Relaxed structures: P4/mbm Ta3B2(100) on Fm-3m HfN(100)

1 cell of Ta3B2(100) on 2 of HfN(100), with [001] along [011]; the film is strained by +3.5% and −2.7% in the plane and +0.1% along its normal. The learned potential PET-MAD placed the film on the substrate, for up to three pairs of terminations. DFT then relaxed up to 6 Å on each side of the interface, with the rest of the substrate held and the rest of the film rigid, and the same atoms of each slab alone.

The interface (8 B, 12 Hf, 12 N and 12 Ta atoms), relaxed in r2SCAN+rVV10:
44
Lattice="3.192 0 0 0 6.3839 0 0 0 38.4" pbc="T T F"
N 0.007 0 6.83
N 0.007 3.192 6.83
Hf 1.601 1.596 7.031
Hf 1.601 4.788 7.031
N 1.6 1.595 9.169
Hf 0.002 3.191 9.19
N 1.6 4.787 9.169
Hf 0.002 6.383 9.19
N 0 0 11.442
Hf 1.596 1.596 11.442
N 0 3.192 11.442
Hf 1.596 4.788 11.442
N 1.595 1.596 13.707
Hf 3.191 3.192 13.708
N 1.595 4.785 13.66
Hf 3.191 6.382 13.712
Hf 1.594 4.776 15.923
N 3.19 0.004 16.021
Hf 1.594 1.601 16.006
N 3.19 3.177 16.006
N 1.594 4.752 18.077
N 1.594 1.596 18.209
Hf 3.19 6.314 18.299
Hf 3.19 3.252 18.398
Ta 1.593 1.535 20.41
B 3.189 3.196 20.86
Ta 3.188 5.702 21.297
B 3.189 1.834 22.128
Ta 1.593 3.691 22.538
Ta 1.593 0.451 23.378
B 3.188 5.051 23.796
Ta 3.188 2.526 24.494
B 3.188 0.032 25.151
Ta 1.592 4.598 25.583
Ta 1.593 1.404 26.481
B 3.188 3.219 26.904
Ta 3.188 5.719 27.557
B 3.187 1.856 28.252
Ta 1.593 3.648 28.676
Ta 1.592 0.482 29.523
B 3.188 4.954 29.902
Ta 3.189 2.53 30.782
B 3.187 6.294 31.103
Ta 1.591 4.76 31.58

The strained slab of P4/mbm Ta3B2(100) alone (8 B and 12 Ta atoms), relaxed in r2SCAN+rVV10:
20
Lattice="3.192 0 0 0 6.3839 0 0 0 25.6" pbc="T T F"
Ta 1.591 1.533 7.235
B 3.187 3.063 7.697
Ta 3.187 5.689 8.038
B 3.187 1.747 8.931
Ta 1.591 3.69 9.286
Ta 1.591 0.436 10.147
B 3.187 5.055 10.562
Ta 3.187 2.53 11.26
B 3.187 0.028 11.926
Ta 1.591 4.591 12.352
Ta 1.591 1.397 13.25
B 3.186 3.213 13.673
Ta 3.187 5.712 14.326
B 3.185 1.849 15.021
Ta 1.591 3.641 15.445
Ta 1.59 0.475 16.292
B 3.186 4.948 16.671
Ta 3.187 2.523 17.551
B 3.185 6.288 17.872
Ta 1.59 4.753 18.349

The interface (8 B, 12 Hf, 12 N and 12 Ta atoms), relaxed in r2SCAN+rVV10:
44
Lattice="3.192 0 0 0 6.3839 0 0 0 38.4" pbc="T T F"
N 0.007 0 6.781
N 0.007 3.192 6.781
Hf 1.601 1.596 6.982
Hf 1.601 4.788 6.982
N 1.6 1.595 9.12
Hf 0.002 3.191 9.141
N 1.6 4.787 9.12
Hf 0.002 6.383 9.141
N 0 0 11.393
Hf 1.596 1.596 11.393
N 0 3.192 11.393
Hf 1.596 4.788 11.393
Hf 3.191 0.021 13.647
N 1.595 1.589 13.624
Hf 3.191 3.193 13.696
N 1.595 4.812 13.659
Hf 1.595 1.586 15.92
N 3.191 6.377 15.878
N 3.191 3.208 15.961
Hf 1.595 4.824 16.003
N 1.595 1.538 18.059
Hf 3.191 3.135 18.174
N 1.595 4.799 18.175
Hf 3.191 0.103 18.833
Ta 1.595 4.419 20.305
B 1.595 0.443 20.905
Ta 3.191 2.339 21.367
Ta 3.191 5.528 22.224
B 1.595 3.706 22.641
Ta 1.595 1.213 23.302
B 1.595 5.09 24.006
Ta 3.191 3.277 24.427
Ta 3.191 0.079 25.305
B 1.595 1.89 25.731
Ta 1.595 4.401 26.408
B 1.594 0.519 27.065
Ta 3.19 2.357 27.505
Ta 3.19 5.52 28.383
B 1.595 3.718 28.864
Ta 1.594 1.202 29.437
B 1.592 5.135 30.155
Ta 3.189 3.294 30.655
Ta 3.189 0.175 31.405
B 1.592 1.834 31.603

The strained slab of P4/mbm Ta3B2(100) alone (8 B and 12 Ta atoms), relaxed in r2SCAN+rVV10:
20
Lattice="3.192 0 0 0 6.3839 0 0 0 25.6" pbc="T T F"
Ta 1.594 4.562 7.116
B 1.595 0.448 7.944
Ta 3.19 2.346 8.151
Ta 3.19 5.52 9.105
B 1.594 3.705 9.42
Ta 1.594 1.266 10.169
B 1.594 5.126 10.887
Ta 3.191 3.31 11.263
Ta 3.19 0.113 12.163
B 1.594 1.922 12.585
Ta 1.595 4.433 13.262
B 1.594 0.551 13.919
Ta 3.19 2.389 14.358
Ta 3.19 5.552 15.236
B 1.594 3.75 15.718
Ta 1.594 1.234 16.29
B 1.592 5.167 17.009
Ta 3.188 3.326 17.509
Ta 3.189 0.207 18.258
B 1.592 1.866 18.456

The interface (8 B, 12 Hf, 12 N and 12 Ta atoms), relaxed in r2SCAN+rVV10:
44
Lattice="3.192 0 0 0 6.3839 0 0 0 38.4" pbc="T T F"
N 0.007 0 6.797
N 0.007 3.192 6.797
Hf 1.601 1.596 6.998
Hf 1.601 4.788 6.998
N 1.6 1.595 9.136
N 1.6 4.787 9.136
Hf 0.002 3.191 9.157
Hf 0.002 6.383 9.157
N 0 0 11.409
Hf 1.596 1.596 11.409
N 0 3.192 11.409
Hf 1.596 4.788 11.409
N 1.595 1.599 13.63
Hf 3.191 0.009 13.675
Hf 3.191 3.181 13.672
N 1.595 4.785 13.673
Hf 1.594 1.574 15.885
N 3.19 3.197 15.942
Hf 1.594 4.807 15.958
N 3.19 6.369 16.026
N 1.594 1.586 18.069
N 1.594 4.78 18.146
Hf 3.19 3.154 18.233
Hf 3.19 0.044 18.431
Ta 1.593 4.77 20.427
B 3.189 3.074 20.451
Ta 1.593 1.568 21.12
B 3.189 6.142 21.719
Ta 3.189 3.695 22.513
B 3.189 1.165 22.997
Ta 1.593 5.771 23.49
Ta 1.593 2.507 24.377
B 3.189 4.37 24.833
Ta 3.189 0.483 25.494
B 3.188 2.995 26.171
Ta 1.592 4.808 26.579
Ta 1.592 1.62 27.481
B 3.188 6.192 27.871
Ta 3.189 3.659 28.578
B 3.188 1.215 29.303
Ta 1.594 5.794 29.634
Ta 1.59 2.572 30.572
B 3.187 4.459 30.777
Ta 3.187 0.343 31.607

The strained slab of P4/mbm Ta3B2(100) alone (8 B and 12 Ta atoms), relaxed in r2SCAN+rVV10:
20
Lattice="3.192 0 0 0 6.3839 0 0 0 25.6" pbc="T T F"
B 3.185 2.996 7.1
Ta 1.589 4.643 7.319
Ta 1.589 1.569 8.082
B 3.185 6.099 8.555
Ta 3.185 3.668 9.296
B 3.185 1.147 9.865
Ta 1.589 5.754 10.348
Ta 1.589 2.507 11.228
B 3.185 4.35 11.673
Ta 3.186 0.468 12.343
B 3.185 2.98 13.02
Ta 1.589 4.793 13.428
Ta 1.589 1.605 14.33
B 3.185 6.177 14.72
Ta 3.186 3.644 15.427
B 3.185 1.2 16.152
Ta 1.591 5.779 16.483
Ta 1.587 2.557 17.421
B 3.184 4.444 17.626
Ta 3.183 0.328 18.456
